Relaxed structures: I41/amd Sn(110) on P-6m2 LiPd(0001)

6 cells of Sn(110) on 12 of LiPd(0001), with [1-10] along [1-210]; the film is strained by +0.3% and +0.1% in the plane and +0.0% along its normal. The learned potential PET-MAD placed the film on the substrate, for up to three pairs of terminations. DFT then relaxed up to 6 Å on each side of the interface, with the rest of the substrate held and the rest of the film rigid, and the same atoms of each slab alone.

The interface (Li36Pd36Sn36), relaxed in r2SCAN+rVV10:
108
Lattice="-4.1403 -7.1713 0 8.2807 -4.7808 0 0 0 35.84" pbc="T T F"
Li 2.76 -9.568 6.674
Li -1.38 -7.178 6.674
Li 1.38 -7.178 6.674
Li 4.141 -7.178 6.674
Li -2.76 -4.787 6.674
Li 0 -4.787 6.674
Li 2.76 -4.787 6.674
Li 5.521 -4.787 6.674
Li -1.38 -2.397 6.674
Li 1.38 -2.397 6.674
Li 4.141 -2.397 6.674
Li 0 -0.007 6.674
Pd 4.14 -10.364 8.58
Pd 0 -7.974 8.58
Pd 2.76 -7.974 8.58
Pd 5.52 -7.974 8.58
Pd -1.38 -5.583 8.58
Pd 1.38 -5.583 8.58
Pd 4.14 -5.583 8.58
Pd 6.9 -5.583 8.58
Pd 0 -3.193 8.58
Pd 2.76 -3.193 8.58
Pd 5.52 -3.193 8.58
Pd 1.38 -0.803 8.58
Li 0.003 -9.562 10.637
Li 2.763 -9.562 10.637
Li -4.137 -7.172 10.637
Li -1.377 -7.172 10.637
Li 1.383 -7.172 10.637
Li 4.144 -7.172 10.637
Li -2.757 -4.781 10.637
Li 0.003 -4.781 10.637
Li 2.763 -4.782 10.637
Li 5.524 -4.782 10.637
Li -1.377 -2.391 10.637
Li 1.383 -2.391 10.637
Pd 1.373 -10.345 12.671
Pd 4.134 -10.348 12.68
Pd -2.77 -7.96 12.676
Pd -0.013 -7.96 12.692
Pd 2.753 -7.96 12.668
Pd 5.512 -7.949 12.676
Pd -1.383 -5.571 12.657
Pd 1.372 -5.574 12.674
Pd 4.13 -5.57 12.683
Pd 6.894 -5.576 12.665
Pd -0.011 -3.179 12.699
Pd 2.754 -3.178 12.659
Li 2.771 -9.559 14.736
Li 1.418 -7.239 14.735
Li -2.677 -4.758 14.679
Li 0.028 -4.828 14.728
Li 2.735 -4.756 14.71
Li 5.581 -4.803 14.69
Li 8.259 -4.806 14.709
Li 1.452 -2.419 14.725
Li 4.139 -7.208 14.762
Li -1.409 -7.148 14.752
Li -1.363 -2.397 14.806
Li 4.169 -2.43 14.751
Pd 4.21 -10.338 16.618
Pd 4.139 -5.512 16.642
Pd 1.401 -5.66 16.736
Pd 1.304 -0.836 16.726
Pd -0.038 -7.956 16.824
Pd 5.483 -7.982 16.849
Pd -1.369 -5.555 16.833
Pd 0.068 -3.242 16.789
Pd 5.558 -3.234 16.773
Pd 2.802 -3.181 16.856
Pd 2.754 -8 16.967
Pd 6.886 -5.589 16.962
Sn -1.676 -7.28 18.935
Sn 3.458 -10.995 18.995
Sn 1.052 -9.012 19.001
Sn 4.084 -6.606 18.971
Sn 1.471 -4.291 18.956
Sn -1.259 -2.747 19.011
Sn 5.072 -9.1 20.862
Sn -0.338 -5.655 21.009
Sn 5.589 -4.792 20.992
Sn 3.147 -2.94 21.03
Sn 0.471 -1.355 20.981
Sn 2.251 -7.409 21.199
Sn 2.281 -9.738 23.079
Sn -0.511 -7.986 23.065
Sn 5.711 -6.948 23.078
Sn -3.268 -6.441 23.099
Sn 2.93 -5.213 23.102
Sn 0.181 -3.618 23.088
Sn 3.813 -8.079 25.106
Sn 1.053 -6.486 25.106
Sn 7.263 -5.291 25.106
Sn -1.708 -4.892 25.106
Sn 4.503 -3.697 25.106
Sn 1.743 -2.103 25.106
Sn 3.467 -10.271 27.231
Sn 0.707 -8.677 27.231
Sn -2.053 -7.083 27.231
Sn 4.157 -5.888 27.231
Sn 1.397 -4.294 27.231
Sn -1.363 -2.701 27.231
Sn 5.194 -8.882 29.212
Sn 2.434 -7.289 29.212
Sn -0.327 -5.695 29.212
Sn 5.884 -4.5 29.212
Sn 3.124 -2.906 29.212
Sn 0.364 -1.312 29.212

The strained slab of I41/amd Sn(110) alone (Sn36), relaxed in r2SCAN+rVV10:
36
Lattice="-4.1403 -7.1713 0 8.2807 -4.7808 0 0 0 24" pbc="T T F"
Sn 3.909 -11.076 6.856
Sn 1.149 -9.483 6.855
Sn -1.612 -7.89 6.855
Sn 4.599 -6.694 6.856
Sn 1.839 -5.101 6.855
Sn -0.922 -3.507 6.855
Sn 5.063 -9.159 8.809
Sn 2.302 -7.566 8.809
Sn -0.458 -5.973 8.809
Sn 5.753 -4.777 8.81
Sn 2.992 -3.184 8.809
Sn 0.232 -1.59 8.809
Sn 2.54 -9.993 10.984
Sn -0.22 -8.399 10.984
Sn 5.991 -7.204 10.984
Sn -2.98 -6.806 10.984
Sn 3.231 -5.611 10.984
Sn 0.471 -4.017 10.984
Sn 3.895 -8.225 13.009
Sn 1.135 -6.632 13.009
Sn 7.346 -5.436 13.009
Sn -1.625 -5.038 13.009
Sn 4.585 -3.843 13.009
Sn 1.825 -2.249 13.009
Sn 3.55 -10.416 15.134
Sn 0.79 -8.823 15.134
Sn -1.97 -7.229 15.134
Sn 4.24 -6.034 15.134
Sn 1.48 -4.44 15.134
Sn -1.28 -2.847 15.134
Sn 5.277 -9.028 17.115
Sn 2.516 -7.434 17.115
Sn -0.244 -5.841 17.115
Sn 5.967 -4.646 17.115
Sn 3.207 -3.052 17.115
Sn 0.446 -1.458 17.115

The interface (Li36Pd36Sn36), relaxed in r2SCAN+rVV10:
108
Lattice="-4.1403 -7.1713 0 8.2807 -4.7808 0 0 0 35.84" pbc="T T F"
Pd 4.14 -10.363 6.622
Pd 0 -7.972 6.622
Pd 2.76 -7.972 6.622
Pd 5.521 -7.972 6.622
Pd -1.38 -5.582 6.622
Pd 1.38 -5.582 6.622
Pd 4.14 -5.582 6.622
Pd 6.901 -5.582 6.622
Pd 0 -3.192 6.622
Pd 2.76 -3.192 6.622
Pd 5.521 -3.192 6.622
Pd 1.38 -0.801 6.622
Li 2.758 -9.569 8.6
Li -1.382 -7.178 8.6
Li 1.378 -7.178 8.6
Li 4.138 -7.178 8.6
Li -2.762 -4.788 8.6
Li -0.002 -4.788 8.6
Li 2.758 -4.788 8.6
Li 5.518 -4.788 8.6
Li -1.382 -2.397 8.6
Li 1.378 -2.397 8.6
Li 4.138 -2.397 8.6
Li -0.002 -0.007 8.6
Pd 1.383 -10.356 10.686
Pd 4.143 -10.357 10.686
Pd -2.757 -7.966 10.686
Pd 0.003 -7.966 10.686
Pd 2.763 -7.966 10.686
Pd 5.523 -7.966 10.686
Pd -1.377 -5.576 10.686
Pd 1.383 -5.576 10.686
Pd 4.143 -5.576 10.686
Pd 6.903 -5.576 10.686
Pd 0.003 -3.185 10.686
Pd 2.763 -3.185 10.686
Li 2.787 -9.577 12.732
Li -4.11 -7.164 12.711
Li -1.354 -7.179 12.713
Li 1.412 -7.175 12.717
Li 4.165 -7.181 12.713
Li -2.741 -4.805 12.728
Li 0.024 -4.795 12.714
Li 2.791 -4.784 12.73
Li 5.542 -4.793 12.715
Li -1.359 -2.414 12.716
Li 1.407 -2.406 12.729
Li 4.152 -2.42 12.712
Pd -0.006 -7.979 14.737
Pd 6.915 -5.558 14.732
Pd 1.353 -10.328 14.792
Pd 4.119 -10.344 14.823
Pd 5.484 -7.961 14.793
Pd -2.79 -7.945 14.784
Pd 2.752 -7.945 14.784
Pd -1.375 -5.554 14.763
Pd 4.13 -5.582 14.77
Pd 1.365 -5.536 14.795
Pd -0.02 -3.179 14.785
Pd 2.745 -3.164 14.816
Li -1.313 -7.207 16.624
Li 5.612 -4.79 16.618
Li 1.311 -7.122 16.66
Li 6.833 -7.113 16.678
Li 2.728 -9.503 16.832
Li -2.628 -4.826 16.796
Li 2.896 -4.809 16.799
Li 1.328 -2.347 16.797
Li 4.11 -7.25 17.018
Li -4.081 -7.099 17.012
Li 0.106 -4.678 17.027
Li 4.14 -2.438 17.058
Sn -1.217 -6.262 19.128
Sn 4.88 -5.205 19.138
Sn 4.271 -9.559 19.177
Sn 1.508 -8.044 19.174
Sn 2.213 -3.539 19.173
Sn -0.49 -1.969 19.159
Sn 2.463 -10.922 21.087
Sn 5.981 -8.096 21.094
Sn -2.952 -7.674 21.101
Sn 3.149 -6.543 21.14
Sn -0.271 -9.317 21.192
Sn 0.463 -4.907 21.162
Sn 2.927 -8.741 23.23
Sn 0.15 -7.125 23.232
Sn 6.367 -5.933 23.224
Sn -2.617 -5.516 23.225
Sn 3.617 -4.349 23.236
Sn 0.822 -2.728 23.231
Sn 3.954 -11.714 25.272
Sn 1.193 -10.121 25.272
Sn -1.567 -8.527 25.272
Sn 4.644 -7.332 25.272
Sn 1.883 -5.738 25.272
Sn -0.877 -4.145 25.272
Sn 4.298 -9.523 27.398
Sn 1.538 -7.929 27.398
Sn -1.222 -6.336 27.398
Sn 4.988 -5.141 27.398
Sn 2.228 -3.547 27.398
Sn -0.532 -1.953 27.398
Sn 2.575 -10.924 29.379
Sn -0.186 -9.33 29.379
Sn 6.025 -8.135 29.379
Sn -2.946 -7.736 29.379
Sn 3.265 -6.541 29.379
Sn 0.504 -4.947 29.379
